Relaxed point defects in Ag2SiSe3 (Cmc21)

Each is one defect in a periodic cell, named by the atoms that it adds and removes. Nearby atoms may have rearranged, and its site needn't be the most stable one. Unless it was free, the lattice is the bulk crystal's, which may come from another functional.

One Ag vacancy (Ag23Se36Si12), relaxed in r2SCAN+rVV10:
71
Lattice="11.9217 0 0 -5.9608 -10.9997 0 -11.9217 -21.9993 -13.2699" pbc="T T T"
Ag -4.114 -24.654 -13.182
Se -6.067 -28.333 -11.119
Se -11.851 -24.703 -11.121
Se -5.83 -21.027 -11.083
Se -10.119 -20.512 -11.067
Se -13.776 -27.97 -10.836
Se -7.847 -24.166 -10.768
Se -10.014 -27.892 -10.701
Se -1.914 -20.55 -10.723
Se -4.032 -24.263 -10.609
Si 0.013 -19.504 -10.251
Si -11.94 -26.854 -10.236
Si -5.937 -23.171 -10.181
Ag -7.854 -19.522 -10.099
Ag -4.153 -26.832 -10.049
Ag -1.661 -23.03 -9.982
Ag -10.133 -22.839 -9.982
Ag -7.756 -26.594 -9.896
Ag -4.14 -19.324 -9.8
Se -6.011 -23.023 -7.776
Se 0.08 -19.338 -7.832
Se -6.055 -15.657 -7.83
Se -7.861 -19.829 -7.489
Se -4.037 -12.495 -7.455
Se -1.917 -16.188 -7.362
Se 1.894 -16.123 -7.433
Se 4.091 -12.42 -7.389
Se -4.041 -19.873 -7.263
Si 0.017 -17.206 -6.879
Si -5.948 -13.511 -6.893
Si -5.99 -20.882 -6.844
Ag -4.339 -17.338 -6.698
Ag 1.76 -13.646 -6.665
Ag -10.141 -21.043 -6.583
Ag -7.751 -17.4 -6.636
Ag -1.77 -13.713 -6.552
Ag -1.573 -20.975 -6.536
Se 0.098 -17.328 -4.478
Se -5.849 -13.636 -4.487
Se -0.278 -10.003 -4.456
Se -4.089 -16.916 -4.104
Se -7.874 -16.764 -4.113
Se 1.92 -13.098 -4.113
Se -4.018 -9.468 -4.056
Se -1.903 -13.241 -3.99
Se 4.062 -9.473 -4.004
Si -5.934 -15.78 -3.565
Si -0.01 -12.134 -3.524
Si 5.987 -8.452 -3.479
Ag -1.737 -15.776 -3.364
Ag 1.537 -8.42 -3.385
Ag 1.732 -15.538 -3.252
Ag 4.312 -11.988 -3.31
Ag -4.161 -11.915 -3.177
Ag -1.836 -8.034 -2.933
Se -0.018 -4.616 -1.18
Se 0.063 -12.051 -1.128
Se 6.206 -8.352 -1.112
Se 1.865 -8.781 -0.807
Se 4.05 -5.153 -0.778
Se 7.863 -5.122 -0.721
Se 10.033 -1.403 -0.735
Se -2.016 -9.07 -0.598
Se 1.823 -1.218 -0.609
Si 0.012 -9.893 -0.22
Ag -1.743 -6.504 -0.218
Si 5.953 -6.21 -0.248
Si 0.029 -2.452 -0.246
Ag 4.263 -9.844 -0.071
Ag 4.03 -2.612 -0.123
Ag 1.695 -6.308 -0.005

Al in place of one Si atom (Ag16AlSe24Si7, charge +1), relaxed in r2SCAN+rVV10:
48
Lattice="0 7.3331 -6.6349 0 7.3331 6.6349 11.9217 0 0" pbc="T T T"
Se 5.995 8.329 -4.495
Se 1.273 8.525 -4.264
Se 10.655 8.523 -4.294
Se 4.109 5.144 -4.225
Se 7.813 5.094 -4.207
Si 5.973 6.18 -3.596
Ag 1.967 6.237 -3.258
Ag 9.969 6.222 -3.327
Ag 4.452 10.119 -3.272
Al 11.914 10.284 -3.295
Ag 7.496 10.119 -3.213
Se 5.979 6.256 -1.215
Se 0.003 2.713 -1.097
Se 4.015 9.365 -0.854
Se 0.007 10.027 -0.95
Se 4.108 2.238 -0.795
Se 7.833 2.246 -0.756
Se 10.006 5.87 -0.774
Se 7.906 9.398 -0.787
Se 1.919 5.891 -0.711
Se 1.937 13.134 -0.666
Se 9.996 13.099 -0.715
Si 5.961 8.391 -0.32
Ag 1.913 1.02 -0.188
Ag 10.02 0.975 -0.229
Si 5.968 1.139 -0.246
Si -0.001 4.868 -0.209
Ag 4.291 11.832 -0.138
Ag 7.602 11.888 -0.138
Si 0.008 12.161 -0.101
Ag 4.223 4.682 0.023
Ag 7.723 4.697 0.055
Ag 10.251 8.237 0.162
Ag 1.681 8.282 0.189
Se 5.948 8.291 2.082
Se 11.874 4.96 2.161
Se 0.03 12.083 2.272
Se 4.006 5.175 2.562
Se 7.899 5.176 2.594
Se 9.981 8.991 2.606
Se 1.927 8.919 2.666
Si 5.949 6.183 3.045
Si 0.004 9.947 3.159
Ag 7.536 10.028 3.341
Ag 4.334 10.059 3.288
Ag 1.734 6.475 3.481
Ag 10.128 6.572 3.456
Se 5.938 6.354 5.441

Al in place of one Si atom (Ag16AlSe24Si7, charge +3), relaxed in r2SCAN+rVV10:
48
Lattice="0 7.3331 -6.6349 0 7.3331 6.6349 11.9217 0 0" pbc="T T T"
Se 1.229 8.402 -4.438
Se 5.961 8.406 -4.422
Se 10.691 8.428 -4.415
Se 4.103 5.159 -4.302
Se 7.784 5.156 -4.271
Si 5.938 6.228 -3.598
Al 0.014 10.214 -3.403
Ag 1.926 6.164 -3.298
Ag 9.916 6.233 -3.254
Ag 4.452 10.262 -3.142
Ag 7.449 10.272 -3.117
Se 5.895 6.228 -1.197
Se 11.907 2.727 -1.1
Se 11.892 9.946 -1.038
Se 1.945 5.878 -0.768
Se 7.937 9.292 -0.811
Se 4.02 9.385 -0.774
Se 4.023 2.194 -0.717
Se 7.829 2.253 -0.729
Se 10.002 5.857 -0.718
Se 1.974 12.949 -0.686
Se 9.967 13.036 -0.706
Ag 1.735 0.834 -0.449
Ag 10.054 0.924 -0.394
Si 5.959 8.352 -0.274
Si 5.943 1.182 -0.162
Si 0.021 4.88 -0.168
Ag 7.584 11.776 -0.222
Ag 4.542 11.854 -0.242
Si 11.906 12.057 -0.145
Ag 7.677 4.695 0.049
Ag 4.161 4.63 0.115
Ag 1.679 8.245 0.158
Ag 10.259 8.227 0.221
Se 5.943 8.384 2.119
Se 0.111 4.965 2.181
Se 11.858 12.053 2.228
Se 7.909 5.246 2.568
Se 4.019 5.277 2.618
Se 1.948 9 2.602
Se 9.97 8.923 2.674
Si 5.978 6.286 3.058
Si 11.909 9.952 3.141
Ag 7.55 10.148 3.396
Ag 4.384 10.196 3.45
Ag 10.211 6.514 3.51
Ag 1.792 6.703 3.662
Se 6.063 6.427 5.456

Al in place of one Si atom (Ag16AlSe24Si7, charge +2, atomic moments summing to 0.8 μB), loosely relaxed in r2SCAN+rVV10:
48
Lattice="0 7.3331 -6.6349 0 7.3331 6.6349 11.9217 0 0" pbc="T T T"
Se 1.211 8.441 -4.431
Se 6.085 8.407 -4.433
Se 10.653 8.462 -4.425
Se 7.78 5.129 -4.252
Se 4.095 5.213 -4.282
Si 5.955 6.236 -3.594
Al 11.908 10.218 -3.38
Ag 1.924 6.227 -3.266
Ag 9.93 6.226 -3.309
Ag 4.487 10.196 -3.208
Ag 7.497 10.339 -3.043
Se 5.926 6.216 -1.2
Se 11.919 2.716 -1.104
Se 0.001 9.937 -1.024
Se 10.008 5.859 -0.765
Se 7.928 9.289 -0.775
Se 4.016 9.364 -0.827
Se 4.062 2.207 -0.714
Se 7.84 2.257 -0.745
Se 1.931 5.87 -0.735
Se 1.964 12.968 -0.702
Se 9.967 12.995 -0.701
Ag 1.818 0.857 -0.433
Ag 10.056 0.892 -0.441
Si 5.946 8.347 -0.288
Si 5.971 1.171 -0.175
Si 0.005 4.869 -0.18
Ag 4.467 11.823 -0.189
Ag 7.535 11.775 -0.185
Si 0 12.057 -0.139
Ag 4.186 4.649 0.105
Ag 7.717 4.693 0.064
Ag 1.692 8.24 0.197
Ag 10.302 8.203 0.211
Se 5.882 8.378 2.11
Se 0.013 4.957 2.177
Se 11.905 12.066 2.235
Se 4.015 5.239 2.619
Se 7.909 5.287 2.571
Se 1.948 8.98 2.64
Se 9.975 8.963 2.636
Si 5.956 6.277 3.061
Si 11.918 9.96 3.146
Ag 7.515 10.105 3.375
Ag 4.338 10.218 3.434
Ag 1.728 6.616 3.583
Ag 10.199 6.597 3.565
Se 6.013 6.403 5.462

Al in place of one Si atom (Ag32AlSe48Si15, charge -1), relaxed in r2SCAN+rVV10:
96
Lattice="11.9217 -7.3331 0 -11.9217 -7.3331 0 0 -7.3331 -13.2699" pbc="T T T"
Ag -4.022 -17.601 -13.177
Ag 4.059 -17.631 -13.156
Ag 1.941 -13.662 -13.189
Ag -1.883 -13.569 -13.215
Ag 10.347 -13.94 -13.113
Se -5.547 -13.718 -11.155
Se 5.533 -13.716 -11.152
Se 0 -17.157 -11.113
Se 0.035 -10.019 -11.101
Se -9.93 -13.132 -10.803
Se 4 -9.354 -10.805
Se -4.009 -9.338 -10.821
Se 9.924 -13.109 -10.724
Se -4.128 -17.033 -10.621
Se 4.12 -17.036 -10.617
Se -1.96 -13.132 -10.635
Se 1.948 -13.112 -10.62
Al 0.015 -19.401 -10.184
Si -5.958 -15.819 -10.207
Si 5.949 -15.816 -10.207
Si -0.013 -12.159 -10.161
Ag -7.456 -12.277 -10.132
Ag 7.421 -12.26 -10.125
Ag -1.904 -15.66 -9.998
Ag 1.901 -15.643 -10.037
Ag -1.551 -8.194 -9.963
Ag 1.592 -8.156 -9.891
Ag -4.2 -11.633 -9.697
Ag 4.17 -11.622 -9.639
Se -0.051 -11.957 -7.755
Se -5.957 -8.394 -7.795
Se 5.942 -8.365 -7.799
Se 0.025 -4.724 -7.703
Se -7.799 -12.411 -7.509
Se 7.79 -12.44 -7.51
Se -1.892 -16.227 -7.4
Se 1.857 -16.154 -7.417
Se 1.906 -8.794 -7.383
Se -1.883 -8.724 -7.412
Se -3.987 -12.661 -7.325
Se 3.977 -12.7 -7.297
Si 5.985 -13.58 -6.874
Si -5.988 -13.544 -6.88
Ag -4.121 -10.107 -6.868
Si 0.005 -17.277 -6.846
Ag 4.192 -10.147 -6.845
Si -0.013 -9.806 -6.85
Ag 1.892 -6.287 -6.618
Ag -1.863 -6.227 -6.585
Ag -1.565 -13.835 -6.509
Ag 1.49 -13.781 -6.474
Ag -7.773 -9.998 -6.54
Ag 7.691 -10.04 -6.547
Se -5.667 -6.377 -4.496
Se 5.702 -6.333 -4.494
Se -0.051 -9.874 -4.44
Se 0.087 -2.736 -4.445
Se -4.175 -9.738 -4.203
Se 4.171 -9.72 -4.202
Se 7.941 -9.277 -4.061
Se -1.894 -13.1 -4.04
Se 1.92 -12.99 -4.03
Se -7.96 -9.311 -4.033
Se -1.939 -5.878 -4
Se 1.9 -5.939 -4.019
Si -5.931 -8.507 -3.576
Si 5.919 -8.47 -3.581
Si -0.016 -12.007 -3.488
Si -0.001 -4.885 -3.502
Ag 1.955 -8.485 -3.372
Ag -1.479 -15.552 -3.302
Ag 1.547 -15.427 -3.261
Ag -4.422 -12.15 -3.255
Ag 4.529 -12.123 -3.263
Ag -2.014 -8.426 -3.343
Ag 4.055 -4.469 -3.334
Ag -4.124 -4.412 -3.328
Se -5.601 -8.339 -1.205
Se 5.571 -8.305 -1.214
Se -0.158 -11.889 -1.115
Se 0.052 -4.778 -1.092
Se 10.002 -8.964 -0.825
Se -10.051 -8.854 -0.776
Se 1.944 -8.794 -0.769
Se -7.914 -5.394 -0.788
Se 7.923 -5.385 -0.756
Se -4.13 -4.959 -0.756
Se -1.924 -8.721 -0.742
Se 4.12 -4.945 -0.747
Si -5.914 -6.214 -0.257
Si 5.909 -6.188 -0.252
Si -0.005 -9.729 -0.173
Si -0.002 -2.614 -0.226
Ag -7.491 -9.755 -0.083
Ag 7.402 -9.79 -0.086
Ag 1.439 -13.726 -0.001

As in place of one Se atom (Ag16AsSe23Si8, charge +1), relaxed in r2SCAN+rVV10:
48
Lattice="0 7.3331 -6.6349 0 7.3331 6.6349 11.9217 0 0" pbc="T T T"
Se 5.952 8.319 -4.428
Se 1.895 8.928 -4.124
Se 10.035 8.898 -4.127
Se 4.036 5.177 -4.007
Se 7.905 5.185 -4.012
Si 5.972 6.18 -3.509
Si 11.916 9.974 -3.505
Ag 7.697 10.038 -3.298
Ag 4.222 10.056 -3.257
Ag 10.213 6.522 -3.153
Ag 1.734 6.558 -3.15
Se 11.919 2.658 -1.208
Se 6.018 6.284 -1.101
As 11.885 10.021 -1.122
Se 7.862 2.062 -0.793
Se 1.923 13.117 -0.76
Se 10.013 13.144 -0.771
Se 4.031 2.089 -0.72
Se 1.956 5.74 -0.692
Se 9.96 5.728 -0.69
Se 4.044 9.441 -0.734
Se 7.852 9.477 -0.749
Ag 1.526 8.241 -0.282
Ag 10.321 8.243 -0.312
Si 5.95 1.042 -0.188
Si 0.001 4.761 -0.203
Si 5.956 8.402 -0.178
Si -0.001 12.135 -0.158
Ag 1.638 0.897 -0.007
Ag 10.256 0.938 -0.018
Ag 7.608 4.446 0.145
Ag 4.357 4.538 0.077
Ag 4.222 11.902 0.102
Ag 7.725 11.928 0.094
Se 11.919 4.737 2.182
Se 5.936 8.334 2.222
Se 0.016 12.116 2.237
Se 1.87 8.876 2.374
Se 10.044 8.895 2.357
Se 4.039 5.182 2.59
Se 7.886 5.193 2.62
Si 11.918 9.932 3.014
Si 5.957 6.192 3.129
Ag 7.742 10.01 3.291
Ag 1.715 6.516 3.388
Ag 10.214 6.533 3.367
Ag 4.133 10.017 3.37
Se 5.949 6.254 5.538

As in place of one Se atom (Ag16AsSe23Si8, atomic moments summing to 0.7 μB), loosely relaxed in r2SCAN+rVV10:
48
Lattice="0 7.3331 -6.6349 0 7.3331 6.6349 11.9217 0 0" pbc="T T T"
Ag 2.008 7.762 -5.899
Se 5.894 8.29 -4.436
Se 9.972 8.943 -4.202
Se 7.869 5.206 -4.088
Se 4.062 5.044 -3.974
As 2.051 8.994 -3.699
Si 11.882 9.929 -3.569
Si 5.941 6.162 -3.512
Ag 1.719 6.487 -3.416
Ag 10.194 6.515 -3.405
Ag 4.406 10.231 -3.267
Ag 7.589 10.005 -3.246
Se 0.293 2.587 -1.211
Se 11.577 10.04 -1.158
Se 5.846 6.331 -1.111
Se 10.003 5.668 -0.919
Se 1.898 13.094 -0.871
Se 1.908 5.822 -0.825
Se 10.047 13.285 -0.801
Se 3.9 1.969 -0.691
Se 7.772 2.192 -0.705
Ag 1.684 8.401 -0.695
Se 7.939 9.416 -0.724
Se 4.152 9.591 -0.719
Si 0.017 4.724 -0.328
Si 5.905 1.078 -0.199
Si 5.995 8.467 -0.18
Si 11.886 12.144 -0.243
Ag 10.305 1.128 -0.115
Ag 4.147 4.459 -0.027
Ag 7.579 4.685 0.039
Ag 7.839 11.915 -0.015
Ag 4.258 12.07 0.097
Ag 10.13 7.982 0.178
Se 0.076 4.703 2.073
Se 6.008 8.381 2.222
Se 1.816 8.844 2.166
Se 11.903 12.036 2.155
Se 4.065 5.286 2.486
Se 7.878 5.143 2.586
Se 9.984 8.898 2.6
Si 0.028 9.867 3.034
Si 5.992 6.233 3.089
Ag 10.252 6.376 3.225
Ag 1.707 6.548 3.286
Ag 4.009 9.822 3.372
Ag 7.668 10.122 3.402
Se 6.04 6.291 5.499

As in place of one Se atom (Ag32AsSe47Si16, charge -1), relaxed in r2SCAN+rVV10:
96
Lattice="11.9217 -7.3331 0 -11.9217 -7.3331 0 0 -7.3331 -13.2699" pbc="T T T"
Ag -4.258 -17.373 -13.257
Ag -1.693 -13.697 -13.251
Ag 1.688 -13.693 -13.266
Ag -4.26 -10.02 -13.259
Ag 4.253 -17.373 -13.239
Ag 4.252 -10.024 -13.238
Se 0.006 -17.346 -11.122
Se -5.969 -13.66 -11.112
Se 5.984 -13.662 -11.112
Se 0.01 -9.982 -11.116
Se -10.04 -13.184 -10.816
Se 10.048 -13.198 -10.801
Se -4.048 -16.834 -10.71
Se 4.051 -16.843 -10.702
Se -1.901 -13.184 -10.707
Se 1.905 -13.176 -10.714
Se -4.037 -9.498 -10.702
Se 4.04 -9.501 -10.69
Si -5.961 -15.813 -10.19
Si 5.964 -15.815 -10.191
Si 0.002 -12.132 -10.21
Si 0.004 -19.484 -10.111
Ag -7.787 -12.016 -9.961
Ag -4.241 -11.981 -9.964
Ag 4.254 -11.993 -9.962
Ag 7.796 -12.004 -9.974
Ag -1.663 -15.669 -9.929
Ag 1.67 -15.655 -9.939
Ag -1.688 -8.264 -9.872
Ag 1.694 -8.241 -9.88
Se -0.011 -11.946 -7.82
Se -5.988 -8.332 -7.798
Se 5.968 -8.331 -7.797
As -0.013 -4.73 -7.782
Se -1.872 -16.097 -7.375
Se 1.874 -16.095 -7.383
Se -7.839 -12.491 -7.392
Se -4.009 -12.489 -7.401
Se 4.012 -12.491 -7.399
Se 7.844 -12.491 -7.402
Se -1.919 -8.783 -7.342
Se 1.923 -8.78 -7.349
Si 0.002 -17.266 -6.937
Si -5.922 -13.506 -6.888
Si 5.928 -13.505 -6.892
Si 0.003 -9.806 -6.885
Ag -7.778 -9.997 -6.683
Ag -4.273 -10.018 -6.651
Ag 7.771 -9.998 -6.704
Ag -1.688 -6.254 -6.677
Ag 1.679 -6.248 -6.698
Ag -1.632 -13.652 -6.586
Ag 1.626 -13.65 -6.603
Ag 4.263 -10.024 -6.631
Se 0.011 -10.006 -4.489
Se -5.941 -6.336 -4.49
Se 5.965 -6.334 -4.487
Se 0.011 -2.708 -4.516
Se 1.911 -13.172 -4.057
Se -7.875 -9.516 -4.097
Se -4.061 -9.503 -4.09
Se 4.063 -9.507 -4.082
Se 7.877 -9.51 -4.108
Se -1.903 -5.881 -4.078
Se 1.905 -5.875 -4.087
Se -1.908 -13.178 -4.049
Si 0.002 -12.138 -3.551
Si -5.972 -8.483 -3.565
Si 5.977 -8.482 -3.566
Si 0.001 -4.836 -3.573
Ag -10.245 -8.329 -3.362
Ag 10.255 -8.342 -3.365
Ag -4.263 -11.971 -3.325
Ag 4.276 -11.985 -3.334
Ag -1.686 -8.343 -3.301
Ag 1.695 -8.328 -3.302
Ag 4.211 -4.658 -3.324
Ag -4.206 -4.643 -3.326
Se -0.01 -11.977 -1.174
Se -5.968 -8.34 -1.165
Se 5.949 -8.34 -1.168
Se -0.008 -4.679 -1.17
Se -4.052 -12.504 -0.774
Se 4.061 -12.5 -0.778
Se -10.012 -8.857 -0.8
Se 10.015 -8.858 -0.803
Se -1.913 -8.828 -0.757
Se 1.917 -8.827 -0.758
Se -4.048 -5.16 -0.762
Se 4.054 -5.161 -0.759
Si 0.002 -9.841 -0.221
Si -5.956 -6.191 -0.239
Si 5.961 -6.192 -0.239
Si 0.001 -2.535 -0.245
Ag -10.246 -6.386 -0.081
Ag 10.254 -6.394 -0.057

Ti in place of one Si atom (Ag16Se24Si7Ti), loosely relaxed in r2SCAN+rVV10:
48
Lattice="0 7.3331 -6.6349 0 7.3331 6.6349 11.9217 0 0" pbc="T T T"
Se 5.947 8.301 -4.484
Se 9.982 8.823 -4.154
Se 4.089 5.108 -4.145
Se 7.856 5.115 -4.127
Se 1.943 8.781 -4.129
Si 5.969 6.165 -3.587
Ti 0.011 9.938 -3.48
Ag 1.827 6.326 -3.369
Ag 10.122 6.371 -3.411
Ag 4.208 10.004 -3.364
Ag 7.693 9.962 -3.336
Se 5.972 6.3 -1.19
Se 11.897 2.767 -1.114
Se 0.015 9.947 -0.979
Se 9.994 5.93 -0.853
Se 4.048 2.165 -0.76
Se 1.933 5.941 -0.812
Se 4.052 9.459 -0.808
Se 7.875 9.477 -0.775
Se 10.019 13.102 -0.77
Se 7.859 2.19 -0.734
Se 1.904 13.146 -0.724
Si 0 4.956 -0.297
Si 5.965 8.441 -0.286
Si 5.956 1.136 -0.241
Si 0.006 12.096 -0.173
Ag 10.185 0.919 -0.068
Ag 1.679 0.977 -0.052
Ag 4.272 11.929 -0.067
Ag 4.209 4.645 -0.018
Ag 7.726 4.672 0.031
Ag 7.632 11.947 -0.042
Ag 1.77 8.313 0.196
Ag 10.17 8.29 0.163
Se 11.913 4.789 2.024
Se 5.974 8.29 2.114
Se 0.008 12.024 2.202
Se 4.039 5.161 2.538
Se 7.878 5.129 2.589
Se 1.918 8.848 2.705
Se 9.992 8.882 2.661
Si 5.96 6.169 3.052
Si 11.92 9.897 3.151
Ag 10.232 6.383 3.329
Ag 4.342 10.018 3.343
Ag 1.671 6.338 3.367
Ag 7.573 10.028 3.368
Se 5.959 6.348 5.449

Ti in place of one Si atom (Ag16Se24Si7Ti, charge -2), loosely relaxed in r2SCAN+rVV10:
48
Lattice="0 7.3331 -6.6349 0 7.3331 6.6349 11.9217 0 0" pbc="T T T"
Se 5.964 8.273 -4.493
Se 4.037 5.151 -4.066
Se 1.942 8.778 -4.057
Se 9.976 8.775 -4.086
Se 7.881 5.127 -4.05
Si 5.964 6.14 -3.556
Ag 4.239 9.981 -3.367
Ag 7.689 9.967 -3.348
Ag 10.277 6.305 -3.175
Ag 1.648 6.307 -3.13
Se 0.024 2.614 -1.489
Se 11.895 10.151 -1.38
Se 5.949 6.292 -1.155
Se 4.045 2.096 -0.79
Se 4.051 9.441 -0.807
Se 7.878 9.45 -0.785
Se 7.875 2.138 -0.738
Se 10.08 5.652 -0.656
Se 1.829 5.7 -0.607
Se 1.918 13.263 -0.609
Se 10.008 13.259 -0.612
Si 5.965 1.102 -0.262
Ag 1.451 8.248 -0.321
Ag 10.457 8.186 -0.322
Si 5.963 8.439 -0.267
Si 0.003 12.114 -0.244
Ag 4.163 4.582 -0.023
Ag 7.72 4.635 0.017
Ag 4.188 11.906 -0.001
Ag 7.735 11.916 0.011
Ag 1.486 1.124 0.082
Ag 10.452 1.125 0.051
Si 11.918 4.555 0.255
Se 0.02 11.963 2.129
Se 5.97 8.302 2.159
Se 1.961 8.84 2.213
Se 9.978 8.864 2.199
Ti 11.919 2.836 2.33
Se 11.91 5.294 2.512
Se 4.061 5.141 2.556
Se 7.873 5.135 2.592
Si 0.013 9.732 2.889
Si 5.964 6.158 3.08
Ag 4.167 9.988 3.297
Ag 7.763 9.959 3.342
Ag 2.015 6.654 3.548
Ag 9.902 6.69 3.552
Se 5.968 6.289 5.482

Ti in place of one Si atom (Ag16Se24Si7Ti, charge -3, atomic moments summing to 0.6 μB), loosely relaxed in r2SCAN+rVV10:
48
Lattice="0 7.3331 -6.6349 0 7.3331 6.6349 11.9217 0 0" pbc="T T T"
Se 5.969 8.248 -4.488
Se 10.002 8.771 -4.168
Se 1.922 8.78 -4.145
Se 3.995 5.149 -3.885
Se 7.916 5.119 -3.864
Ag 4.211 10.058 -3.587
Ag 7.724 10.055 -3.581
Si 5.961 6.131 -3.481
Ag 1.573 6.432 -3
Ag 10.345 6.409 -3.044
Se 0.019 2.633 -1.533
Se 11.905 10.151 -1.362
Se 5.929 6.395 -1.132
Se 4.017 9.539 -1.012
Se 7.926 9.53 -1.005
Se 4.09 1.988 -0.87
Se 5.992 13.381 -0.859
Se 7.82 2.07 -0.797
Se 10.055 5.58 -0.587
Se 1.916 13.258 -0.622
Se 10.022 13.254 -0.61
Se 1.858 5.615 -0.541
Ag 10.379 8.155 -0.452
Ag 1.537 8.205 -0.449
Si 5.97 8.631 -0.389
Si 5.967 0.916 -0.238
Si 0.012 12.129 -0.227
Ag 10.383 1.171 -0.073
Ag 1.523 1.155 -0.035
Ag 4.261 4.462 0.009
Ag 7.608 4.572 0.055
Ag 4.026 11.819 0.222
Ag 7.929 11.803 0.241
Si 11.916 4.559 0.353
Se 5.97 8.373 1.914
Se 1.938 8.845 2.139
Se 10 8.881 2.117
Se 0.025 12.012 2.149
Ti 11.919 2.843 2.413
Se 4.106 5.242 2.546
Se 7.833 5.256 2.601
Se 11.892 5.292 2.582
Si 0.014 9.754 2.853
Ag 4.237 9.906 3.185
Ag 7.689 9.865 3.244
Si 5.956 6.328 3.269
Ag 2.081 6.662 3.525
Ag 9.832 6.74 3.563

Ti in place of one Si atom (Ag16Se24Si7Ti, charge -1, atomic moments summing to 0.8 μB), loosely relaxed in r2SCAN+rVV10:
48
Lattice="0 7.3331 -6.6349 0 7.3331 6.6349 11.9217 0 0" pbc="T T T"
Se 5.961 8.243 -4.499
Se 4.09 5.046 -4.156
Se 7.842 5.035 -4.144
Se 2.137 8.698 -4.063
Se 9.794 8.71 -4.079
Ti 0.006 9.728 -3.672
Si 5.968 6.111 -3.609
Ag 10.113 6.266 -3.386
Ag 1.827 6.262 -3.347
Ag 4.347 10.036 -3.317
Ag 7.578 10.004 -3.279
Se 11.907 2.818 -1.188
Se 5.982 6.302 -1.208
Se 0.013 10.077 -1.153
Se 1.923 5.967 -0.78
Se 9.999 5.956 -0.814
Se 4.043 9.453 -0.783
Se 1.879 13.293 -0.768
Se 10.049 13.261 -0.812
Se 4.034 2.128 -0.736
Se 7.883 2.132 -0.715
Se 7.883 9.482 -0.738
Si 5.957 1.112 -0.251
Si 5.965 8.451 -0.284
Si 0.006 12.168 -0.258
Si 11.92 4.966 -0.236
Ag 4.19 4.638 -0.062
Ag 4.138 11.968 -0.118
Ag 7.764 12.009 -0.108
Ag 7.751 4.636 -0.018
Ag 10.415 1.029 0.105
Ag 1.496 1.079 0.121
Ag 1.584 8.383 0.098
Ag 10.349 8.365 0.064
Se 11.911 4.718 2.057
Se 5.966 8.273 2.121
Se 0.016 12.045 2.135
Se 4.038 5.145 2.516
Se 7.875 5.122 2.557
Se 1.913 8.868 2.618
Se 10 8.904 2.577
Si 5.957 6.15 3.04
Si 0 9.921 3.073
Ag 10.234 6.399 3.246
Ag 1.668 6.358 3.291
Ag 4.332 9.972 3.382
Ag 7.576 9.969 3.407
Se 5.949 6.317 5.436

Ti in place of one Si atom (Ag16Se24Si7Ti, charge -4), relaxed in r2SCAN+rVV10:
48
Lattice="0 7.3331 -6.6349 0 7.3331 6.6349 11.9217 0 0" pbc="T T T"
Se 5.942 8.203 -4.466
Ti 0.011 9.788 -4.225
Se 4.072 4.955 -3.882
Se 7.856 4.899 -3.815
Se 9.871 8.701 -3.794
Se 2.007 8.593 -3.733
Ag 4.276 10.112 -3.588
Si 5.975 6.066 -3.514
Ag 7.518 10.122 -3.546
Ag 10.211 6.16 -3.434
Ag 1.684 6.046 -3.296
Se 0.057 10.248 -1.412
Se 5.91 6.515 -1.222
Se 7.97 9.646 -1.015
Se 3.997 9.679 -1.018
Se 4.18 2.029 -0.875
Se 1.921 13.382 -0.859
Se 10.052 13.356 -0.903
Se 7.803 2.12 -0.756
Se 10.031 5.758 -0.821
Se 1.91 5.804 -0.703
Se 6.067 13.331 -0.655
Si 5.981 8.784 -0.482
Ag 10.43 8.32 -0.367
Si 0.031 12.264 -0.371
Si 6.003 0.868 -0.191
Ag 1.592 8.388 -0.237
Se 0.064 2.634 -0.142
Ag 4.358 4.517 -0.037
Ag 7.548 4.679 -0.012
Si 11.917 4.919 0.072
Ag 8.137 11.9 0.246
Ag 3.926 11.974 0.164
Ag 9.951 0.956 0.316
Ag 2.095 0.984 0.371
Se 5.96 8.377 1.747
Se 0.003 12.037 1.92
Se 10.066 8.941 2.151
Se 11.847 4.984 2.348
Se 1.78 8.912 2.314
Se 4.111 5.243 2.459
Se 7.696 5.257 2.534
Ag 4.174 9.661 3.122
Ag 1.946 6.531 3.215
Ag 9.838 6.623 3.184
Si 11.842 9.981 3.247
Si 5.875 6.51 3.335
Ag 7.739 9.55 3.255

Sb in place of one Se atom (Ag16SbSe23Si8, charge -1), loosely relaxed in r2SCAN+rVV10:
48
Lattice="0 7.3331 -6.6349 0 7.3331 6.6349 11.9217 0 0" pbc="T T T"
Se 5.937 8.397 -4.463
Se 1.914 8.795 -4.278
Se 4.081 5.236 -4.188
Se 10.044 8.846 -4.227
Se 7.895 5.211 -4.078
Si 5.977 6.241 -3.594
Si 0.039 9.823 -3.557
Ag 1.747 6.426 -3.294
Ag 7.783 9.979 -3.315
Ag 10.203 6.473 -3.241
Ag 4.055 10.008 -3.218
Se 11.727 2.72 -1.172
Se 6.038 6.343 -1.19
Sb 0.396 9.773 -1.051
Se 4.112 2.229 -0.837
Se 7.865 2.165 -0.772
Se 1.965 5.684 -0.812
Se 10.014 13.079 -0.842
Se 1.848 13.325 -0.759
Se 10.007 5.883 -0.719
Se 4.028 9.371 -0.692
Se 7.905 9.529 -0.747
Si 5.961 1.145 -0.233
Ag 1.689 1.175 -0.206
Si 11.909 4.818 -0.231
Si 6.014 8.471 -0.249
Ag 4.03 11.9 -0.15
Si 0.023 12.101 -0.223
Ag 10.129 0.838 -0.086
Ag 10.294 8.398 -0.035
Ag 7.676 11.997 0.019
Ag 4.409 4.641 0.067
Ag 7.704 4.618 0.056
Ag 1.817 7.925 0.401
Se 0.012 4.641 2.13
Se 6.008 8.301 2.163
Se 11.909 12.085 2.2
Se 10.008 8.872 2.543
Se 4.063 5.157 2.581
Se 7.887 5.155 2.604
Se 1.939 8.94 2.759
Si 5.977 6.182 3.111
Si 11.889 9.951 3.085
Ag 1.667 6.377 3.261
Ag 10.275 6.405 3.276
Ag 4.418 10.149 3.259
Ag 7.662 10.077 3.322
Se 5.911 6.33 5.51
